Relaxed structures: amorphous Ge11Sn9Te80

A learned potential made each cell by melting and quenching, and DFT then relaxed it at 0 K.

A cell of the glass, with its volume free (Ge11Sn9Te80), relaxed in r2SCAN+rVV10:
100
Lattice="15.1929 0 0 0 15.1929 0 0 0 15.1929" pbc="T T T"
Te 9.87 14.018 0.052
Te 15.167 14.407 0.356
Te 6.697 1.765 0.48
Te 12.094 4.633 0.745
Te 10.455 2.478 0.779
Te 13.117 11.467 0.816
Te 8.3 5.569 0.934
Te 6.127 11.972 0.892
Te 2.583 13.143 1.182
Te 8.712 10.269 1.472
Te 0.336 9.761 1.663
Te 5.752 5.615 1.939
Te 11.502 9.407 1.91
Te 2.851 8.415 2.104
Te 2.437 4.337 2.237
Te 3.74 0.173 2.336
Ge 9.296 12.668 2.291
Ge 13.036 13.977 2.337
Sn 1.099 1.408 2.714
Te 0.028 5.52 2.941
Te 7.024 13.768 2.904
Te 12.846 1.491 3.477
Te 1.555 11.964 3.603
Te 4.818 10.174 3.849
Te 9.281 3.85 4.022
Te 11.026 12.908 4.204
Te 14.956 14.02 4.253
Te 9.652 6.814 4.351
Te 8.783 0.897 4.518
Te 11.81 10.123 4.601
Te 6.24 6.67 4.655
Te 12.412 6.994 4.706
Te 5.296 2.499 4.862
Te 1.762 7.405 4.976
Sn 14.153 3.753 5.072
Sn 3.275 4.609 5.087
Ge 7.072 4.278 5.357
Ge 11.164 1.157 5.502
Te 1.469 2.364 5.538
Te 7.153 10.352 5.571
Ge 3.405 9.282 5.903
Te 3.086 13.422 6.373
Te 7.905 12.816 6.644
Te 1.58 11.073 6.682
Te 11.092 3.421 6.929
Te 9.442 8.135 7.162
Te 11.715 14.645 7.383
Te 12.976 11.26 7.483
Sn 12.278 6.914 7.684
Te 14.69 5.033 7.83
Ge 6.341 6.905 7.804
Te 14.224 0.588 7.912
Te 5.158 9.681 7.857
Te 7.674 4.361 7.977
Te 3.853 5.628 8.003
Te 14.308 8.896 7.971
Ge 13.189 2.951 8.475
Te 5.425 2.937 8.695
Te 4.417 13.985 8.683
Te 7.238 0.62 8.864
Te 1.799 2.227 9.153
Te 8.058 12.047 9.295
Te 9.521 9.688 9.588
Te 9.512 1.648 9.984
Te 10.689 6.202 10.018
Te 3.113 9.251 10
Ge 13.241 11.747 10.045
Te 0.578 12.343 10.116
Te 6.779 7.341 10.525
Te 2.954 0.094 10.749
Sn 3.891 6.521 10.854
Te 13.082 2.901 11.114
Te 11.723 13.639 11.051
Ge 0.588 3.288 11.238
Te 0.789 5.904 11.358
Te 12.788 9.618 11.483
Te 5.384 10.243 11.539
Sn 14.305 15.122 11.594
Te 5.179 3.355 11.968
Te 7.503 4.817 11.998
Sn 0.418 9.681 12.38
Te 6.537 14.477 12.382
Te 9.216 0.885 12.635
Te 11.629 5.615 12.594
Te 4.277 12.711 12.557
Te 8.341 10.835 12.667
Te 0.377 12.649 12.94
Te 1.64 2.06 13.23
Sn 11.273 11.618 13.252
Te 4.059 6.924 13.853
Te 10.765 7.91 13.982
Ge 7.698 12.913 14.125
Te 13.009 0.731 14.244
Ge 8.48 3.105 14.228
Sn 1.275 5.722 14.265
Te 8.043 7.701 14.291
Te 14.645 8.012 14.687
Te 14.43 3.153 14.794
Te 3.718 9.501 14.758
Te 4.788 3.552 14.87

A cell of the glass, with its volume free (Ge11Sn9Te80), relaxed in r2SCAN+rVV10:
100
Lattice="15.2378 0 0 0 15.2378 0 0 0 15.2378" pbc="T T T"
Te 8.133 1.171 0.054
Te 0.363 3.874 0.226
Te 1.018 13.191 0.413
Te 4.21 2.17 0.605
Te 10.658 4.745 0.81
Te 3.492 11.276 0.915
Te 14.529 7.278 1.017
Te 5.094 8.644 1.321
Te 11.959 8.275 1.508
Ge 8.723 3.089 1.653
Te 9.246 9.89 1.768
Te 13.343 1.606 2.036
Te 2.412 0.751 2.095
Te 6.73 4.791 2.174
Sn 13.273 10.892 2.29
Te 10.517 13.615 2.737
Te 0.667 9.632 2.76
Te 7.896 12.738 2.845
Sn 0.518 2.84 3.013
Ge 12.014 3.641 3.126
Te 6.545 15.182 3.271
Te 1.992 5.657 3.626
Te 9.096 6.305 3.55
Te 14.618 13.576 3.644
Te 3.653 12.674 3.693
Te 9.797 2.09 3.845
Te 6.143 8.797 3.871
Te 14.425 5.27 4.153
Ge 1.227 11.728 4.251
Te 5.729 3.389 4.435
Te 11.359 6.891 5.135
Te 3.753 9.298 5.16
Te 12.542 10.329 5.165
Sn 8.404 4.101 5.49
Te 10.656 14.083 5.519
Ge 12.977 12.891 5.648
Te 1.006 1.765 5.685
Te 5.444 14.31 5.651
Te 2.844 6.779 6.054
Te 9.658 10.628 6.244
Te 13.56 1.582 6.254
Te 1.002 10.767 6.657
Te 4.996 1.616 7.005
Ge 9.963 8.155 6.96
Sn 13.934 4.374 7.219
Te 7.63 7.037 7.205
Te 10.883 4.621 7.307
Te 8.051 1.568 7.38
Te 14.023 7.355 7.524
Te 1.574 4.011 7.645
Te 7.371 10.272 8.038
Te 10.868 1.857 8.067
Te 13.897 13.465 8.103
Te 2.855 12.306 8.331
Te 5.195 4.334 8.563
Sn 13.157 10.568 8.743
Te 7.796 12.994 8.712
Te 11.188 13.802 8.739
Te 3.718 7.958 9.015
Te 11.429 7.862 9.18
Ge 7.366 3.123 9.413
Ge 2.554 10.145 9.813
Te 1.801 5.859 10.021
Te 13.189 4.197 10.125
Ge 14.504 7.002 10.149
Sn 6.961 6.749 10.169
Te 9.157 4.706 10.498
Te 0.1 9.668 10.576
Te 4.282 13.865 10.594
Te 9.031 8.887 10.775
Te 3.998 3.233 10.982
Ge 6.579 12.744 11.014
Te 9.338 0.35 11.116
Te 6.26 1.55 11.15
Te 0.446 13.27 11.171
Te 0.386 0.969 11.408
Te 11.838 11.358 11.415
Te 12.766 0.832 11.475
Te 0.11 3.95 11.804
Te 6.112 10.27 11.825
Te 3.402 10.557 12.303
Ge 13.713 12.648 12.734
Sn 8.914 2.758 12.846
Te 8.108 13.813 12.88
Te 10.026 7.492 13.085
Ge 3.096 13.419 13.1
Te 5.87 6.61 13.211
Te 3.196 1.235 13.375
Te 1.808 7.415 13.354
Te 14.304 7.129 13.457
Te 11.56 3.203 13.897
Sn 11.937 9.57 13.915
Te 12.607 14.747 13.866
Te 6.746 4.161 14.156
Sn 0.483 0.896 14.604
Te 14.703 11.047 14.574
Te 2.754 5.043 14.765
Te 10.064 11.495 14.927
Te 5.237 13.053 14.938
Te 7.592 8.255 15.086

A cell of the glass, with its volume free (Ge11Sn9Te80), relaxed in r2SCAN+rVV10:
100
Lattice="15.2367 0 0 0 15.2367 0 0 0 15.2367" pbc="T T T"
Te 8.569 8.41 0.05
Te 5.089 4.673 0.415
Te 10.323 0.198 0.463
Te 14.349 14.698 0.459
Sn 11.66 4.977 0.669
Te 15.017 10.157 0.729
Sn 4.936 11.064 0.814
Te 11.287 7.97 1.129
Te 4.052 1.379 1.511
Sn 8.712 12.691 1.548
Te 14.279 7.613 1.799
Te 3.307 8.416 1.809
Ge 12.228 14.488 1.943
Te 1.765 5.129 2.073
Te 8.944 5.066 2.137
Te 15.033 3.198 2.235
Ge 5.476 14.56 2.226
Te 7.344 10.225 2.463
Te 11.635 11.982 2.533
Te 8.24 2.25 2.951
Te 4.024 12.556 3.143
Te 13.115 4.969 3.225
Te 14.353 11.438 3.218
Te 6.507 6.41 3.42
Te 1.068 14.838 3.416
Te 12.178 0.944 3.933
Te 7.423 14.795 3.933
Te 3.953 2.602 4.006
Te 4.093 7.734 4.492
Te 10.061 8.952 4.474
Sn 0.545 8.611 4.893
Sn 6.484 11.853 4.859
Ge 14.352 0.09 5.108
Te 3.066 0.309 5.259
Ge 8.255 7.124 5.266
Te 7.469 3.225 5.513
Te 1.114 5.905 5.732
Te 11.934 7.147 5.72
Te 1.426 12.4 5.764
Te 10.511 12.949 5.906
Te 9.764 5.067 6.019
Te 13.831 12.89 6.052
Te 4.623 10.054 6.236
Te 14.869 2.199 6.57
Te 8.913 10.614 6.755
Te 13.664 9.298 6.887
Te 8.74 1.245 7.115
Te 11.369 2.116 7.165
Te 14.194 5.346 7.386
Te 7.038 8.197 7.413
Te 1.278 10.105 7.393
Te 5.089 12.819 7.6
Te 3.748 3.83 7.708
Te 4.742 1.267 8.075
Te 10.115 13.725 8.607
Te 7.454 12.154 8.891
Te 9.298 7.118 8.956
Te 14.71 7.552 9.06
Te 12.846 14.69 9.133
Te 0.355 1.482 9.336
Te 3.593 7.007 9.336
Te 7.408 4.646 9.717
Sn 2.661 13.978 9.742
Ge 2.24 3.382 9.806
Te 10.716 2.823 10.12
Te 12.186 5.225 10.214
Te 6.314 2.065 10.323
Te 14.143 12.214 10.319
Te 5.979 8.76 10.501
Te 11.596 10.936 10.46
Te 2.592 10.963 10.469
Te 1.384 5.8 10.732
Te 8.843 8.989 10.951
Ge 12.181 0.856 11.425
Sn 5.445 6.006 11.487
Te 0.158 9.84 11.631
Te 5.071 13.938 11.558
Te 9.692 14.913 11.681
Te 3.901 2.807 11.895
Te 14.228 4.133 12.025
Te 0.949 15.072 11.956
Te 12.504 8.999 12.244
Ge 3.921 11.749 12.542
Te 10.519 3.359 13.077
Te 8.443 6.494 13.266
Te 5.584 9.871 13.357
Te 13.34 13.161 13.559
Sn 3.339 15.215 13.616
Te 1.39 3.068 13.671
Ge 10.684 13.704 13.743
Te 2.75 7.554 13.844
Te 8.067 2.45 13.934
Te 9.445 11.383 14.11
Te 14.115 6.167 14.277
Te 2.495 12.412 14.584
Ge 1.427 5.457 14.745
Sn 12.247 10.437 14.811
Ge 7.594 4.75 15.062
Ge 5.084 7.337 15.216
Te 6.453 13.709 15.206

A cell of the glass, with its volume free (Ge11Sn9Te80), relaxed in r2SCAN+rVV10:
100
Lattice="15.2792 0 0 0 15.2792 0 0 0 15.2792" pbc="T T T"
Te 6.951 10.075 0.089
Te 7.733 2.503 0.189
Te 4.368 7.814 0.199
Sn 4.768 1.412 0.572
Ge 6.582 4.799 0.755
Ge 2.783 5.679 0.792
Ge 10.734 14.956 0.767
Te 12.611 13.172 1.012
Te 1.821 0.664 1.204
Te 15.028 10.431 1.359
Ge 1.846 13.297 1.621
Te 10.727 9.252 1.735
Te 14.109 3.7 1.757
Ge 13.191 8.03 1.925
Te 4.299 12.469 2.005
Te 4.404 4.058 2.145
Te 8.047 6.173 2.343
Te 1.005 6.605 2.462
Ge 8.03 1.812 2.738
Te 11.912 5.665 2.832
Te 8.902 12.174 2.855
Te 6.107 0.081 3.13
Te 10.431 0.83 3.08
Te 4.608 7.836 3.07
Te 6.635 9.75 3.338
Te 0.138 12.36 3.367
Te 14.042 1.439 3.521
Ge 1.936 9.026 3.517
Te 1.509 1.469 3.94
Te 11.443 12.282 4.064
Te 10.606 7.93 4.26
Te 7.868 3.787 4.438
Te 4.116 11.443 4.627
Te 14.415 8.651 4.66
Sn 14.153 5.667 4.981
Te 7.718 13.584 4.998
Te 2.419 5.216 5.241
Te 2.237 13.186 5.692
Sn 8.101 9.036 5.904
Te 13.598 14.438 5.877
Te 2.865 7.904 6.042
Te 11.548 3.48 6.178
Te 6.63 6.566 6.188
Te 9.893 12.033 6.441
Te 7.299 1.887 6.507
Te 4.16 14.871 6.76
Te 11.725 6.15 6.875
Te 3.806 3.723 7.12
Te 0.399 8.948 7.173
Te 11.358 0.28 7.605
Te 5.869 10.588 7.603
Te 0.099 0.446 7.8
Te 12.745 10.052 7.851
Sn 13.409 2.547 8.121
Sn 8.776 3.738 8.063
Te 15.012 5.01 8.22
Sn 12.395 12.893 8.369
Ge 6.805 7.005 8.734
Te 7.641 14.279 8.839
Ge 1.991 3.974 8.979
Te 9.092 8.277 8.972
Te 8.199 11.557 9.218
Te 3.656 13.784 9.236
Te 4.976 8.753 9.46
Te 9.882 1.579 9.845
Sn 10.585 5.755 9.752
Te 14.842 13.435 9.898
Te 6.595 4.708 9.962
Te 1.268 1.89 10.377
Te 1.101 9.257 10.459
Te 12.16 3.043 10.627
Te 3.171 5.64 10.609
Te 10.68 12.537 10.632
Te 3.983 0.805 10.702
Sn 11.988 9.851 10.65
Te 12.982 6.937 10.926
Te 6.468 14.373 11.437
Te 14.555 11.073 11.604
Te 8.729 5.016 12.219
Te 0.975 5.726 12.271
Te 13.023 15.075 12.525
Te 6.565 9.89 12.593
Te 8.743 0.221 12.76
Te 2.475 8.812 12.845
Te 4.082 11.094 12.784
Te 10.194 9.311 13.12
Ge 11.944 7.345 13.297
Te 4.033 2.986 13.444
Te 2.3 14.724 13.544
Te 12.064 12.693 13.566
Te 6.503 6.189 13.752
Te 11.457 1.457 14.243
Ge 1.903 4.259 14.213
Te 4.887 14.136 14.319
Te 14.807 3.104 14.419
Te 10.701 5.319 14.351
Te 0.999 12.395 14.614
Te 14.11 7.664 14.705
Te 8.497 13.931 15.131
Sn 8.817 7.758 15.265

A cell of the glass, with its volume free (Ge11Sn9Te80), relaxed in r2SCAN+rVV10:
100
Lattice="15.1987 0 0 0 15.1987 0 0 0 15.1987" pbc="T T T"
Te 3.723 3.51 0.146
Ge 0.427 14.738 0.177
Ge 10.228 4.446 0.303
Te 4.103 12.487 0.342
Te 15.188 6.239 0.706
Te 7.137 2.018 0.938
Te 11.57 10.48 0.925
Te 4.036 7.168 1.06
Sn 9.996 0.81 1.341
Te 8.711 12.341 1.444
Te 6.428 13.861 1.405
Te 8.371 7.823 1.493
Te 7.885 4.77 1.577
Te 3.19 14.784 1.627
Ge 14.096 10.093 1.68
Te 0.35 2.288 2.12
Te 11.541 3.178 2.127
Te 5.846 9.006 2.369
Te 14.959 12.463 2.478
Ge 2.634 3.537 2.599
Sn 12.135 13.447 2.789
Te 3.366 10.772 3.029
Te 2.427 6.053 3.385
Te 8.037 10.775 3.707
Te 14.1 8.646 3.831
Te 9.144 0.145 4.119
Te 6.139 3.184 4.186
Sn 11.282 9.351 4.215
Te 0.302 0.389 4.264
Te 9.954 6.57 4.296
Te 12.733 0.648 4.424
Te 3.587 2.098 4.647
Te 5.365 12.161 4.718
Te 13.108 5.684 5.14
Te 2.3 9.199 5.246
Te 0.603 4.666 5.379
Te 5.84 6.812 5.392
Ge 9.946 2.301 5.498
Te 11.912 12.163 5.486
Te 14.649 12.407 5.955
Te 3.234 13.339 6.255
Ge 8.478 7.029 6.472
Te 7.51 3.224 6.672
Te 4.662 9.111 6.673
Sn 5.337 0.225 6.754
Te 8.43 9.77 6.8
Te 12.371 3.687 7.003
Te 7.227 13.205 6.998
Te 11.583 9.202 7.255
Te 10.232 0.198 7.445
Te 14.244 8.37 7.445
Te 2.004 6.035 7.616
Sn 3.609 3.622 8.062
Te 6.078 5.673 8.122
Te 0.918 2.233 8.257
Te 12.862 0.559 8.489
Te 3.5 11.658 8.543
Te 14.474 12.634 8.689
Te 10.237 6.813 8.995
Ge 6.131 11.95 9.065
Te 2.015 15.019 9.139
Te 13.647 4.931 9.216
Te 9.51 4.056 9.32
Te 4.119 7.551 9.277
Te 7.397 9.644 9.422
Te 0.071 10.001 9.408
Te 10.542 12.167 9.374
Te 4.696 0.505 9.588
Te 8.761 0.678 9.815
Ge 14.759 2.863 10.626
Te 7.221 4.703 10.822
Ge 11.754 5.614 11.044
Ge 10.369 14.15 11.047
Te 3.772 3.719 11.206
Te 11.114 10.207 11.214
Te 12.663 0.251 11.332
Te 6.042 13.177 11.391
Te 2.913 10.142 11.465
Te 1.181 4.841 11.684
Te 13.853 7.281 11.807
Te 2.063 12.75 11.954
Te 4.408 6.411 12.054
Te 13.511 11.158 12.177
Te 7.157 11.111 12.855
Te 1.368 0.782 13.012
Te 13.055 3.503 13.203
Te 7.111 2.824 13.267
Te 9.929 2.944 13.332
Te 4.938 9.336 13.317
Te 9.435 13.399 13.379
Ge 13.378 5.974 14.01
Te 7.717 7.841 13.953
Sn 12.058 12.511 14.139
Sn 4.047 0.718 14.264
Sn 0.735 3.36 14.268
Te 0.945 12.198 14.434
Sn 5.949 5.589 14.634
Te 12.881 15.123 14.678
Te 11.09 6.837 14.895
Te 0.498 8.836 15.162

A cell of the glass, with its volume free (Ge11Sn9Te80), relaxed in r2SCAN+rVV10:
100
Lattice="15.3215 0 0 0 15.3215 0 0 0 15.3215" pbc="T T T"
Te 2.51 13.534 0.246
Te 1.961 8.585 0.256
Te 1.382 4.353 0.478
Te 12.443 3.424 0.919
Ge 12.707 9.171 1.025
Te 5.214 6.465 1.081
Ge 4.396 9.679 1.134
Te 9.522 6.093 1.263
Te 10.045 14.614 1.313
Ge 5.325 3.89 1.402
Te 14.866 15.003 1.382
Te 10.155 8.796 1.452
Sn 14.983 2.494 1.581
Sn 6.914 0.204 1.762
Te 7.81 3.155 1.809
Te 12.947 11.62 1.822
Te 3.512 0.325 1.978
Te 6.972 10.565 2.41
Te 13.816 7.42 2.623
Ge 0.799 8.648 2.608
Te 11.034 1.931 2.873
Te 0.834 11.245 3.114
Te 3.566 10.619 3.538
Te 4.068 3.288 3.652
Ge 9.502 13.472 3.679
Te 6.907 12.953 3.912
Ge 0.39 15.063 3.903
Te 7.831 8.644 4.21
Te 10.919 11.362 4.318
Te 2.819 14.298 4.315
Te 0.22 2.375 4.365
Te 2.408 7.651 4.372
Te 11.055 5.376 5.049
Sn 12.765 1.207 5.093
Te 0.543 5.674 5.13
Te 5.929 4.517 5.333
Te 7.804 2.332 5.399
Te 14.104 13.699 5.489
Te 9.967 15.254 5.505
Te 5.753 8.308 6.046
Te 0.776 11.766 6.177
Te 8.815 6.259 6.333
Te 5.683 0.406 6.374
Te 9.077 11.015 6.502
Te 12.199 3.507 6.747
Te 14.324 7.446 6.683
Ge 4.846 10.791 6.656
Sn 7.879 13.974 7.613
Te 12.959 10.455 7.774
Te 14.962 1.173 7.877
Te 9.064 2.733 7.938
Te 2.796 9.453 7.9
Te 3.349 14.804 7.985
Te 3.268 6.579 8.179
Te 0.702 3.634 8.41
Ge 10.715 11.589 8.435
Te 3.425 3.28 8.494
Te 9.384 7.926 8.595
Te 13.513 6.042 8.942
Te 0.882 12.802 9.024
Te 10.961 14.142 9.034
Te 6.258 11.781 9.057
Te 6.842 2.723 9.6
Te 5.65 6.792 9.588
Ge 4.948 13.933 9.772
Ge 2.986 11.276 10.078
Sn 12.031 8.552 10.172
Te 7.143 0.051 10.293
Te 13.958 11.567 10.324
Te 13.856 0.526 10.668
Te 15.317 7.584 10.67
Te 9.735 10.605 10.652
Te 8.704 6.061 10.759
Te 10.588 2.971 11.238
Te 3.788 2.86 11.28
Te 2.141 0.694 11.746
Sn 10.637 13.284 11.709
Te 14.962 2.785 11.835
Te 12.577 4.782 12.039
Te 1.886 9.715 12.001
Te 3.738 13.638 12.049
Te 4.561 6.63 12.107
Te 10.611 7.016 12.53
Te 0.84 5.719 12.594
Te 11.557 0.79 12.669
Te 14.734 13.32 12.681
Te 4.911 9.189 13.028
Te 8.089 13.465 13.005
Te 7.309 4.587 13.222
Te 7.647 8.897 13.934
Te 13.578 8.864 13.89
Te 12.282 12.683 13.986
Te 6.367 0.692 14.142
Sn 0.498 10.87 14.294
Sn 8.82 2.41 14.416
Te 4.211 2.481 14.764
Sn 14.259 5.881 14.785
Ge 7.446 6.526 15.018
Te 4.784 12.027 15.136
Te 9.236 12.164 15.182
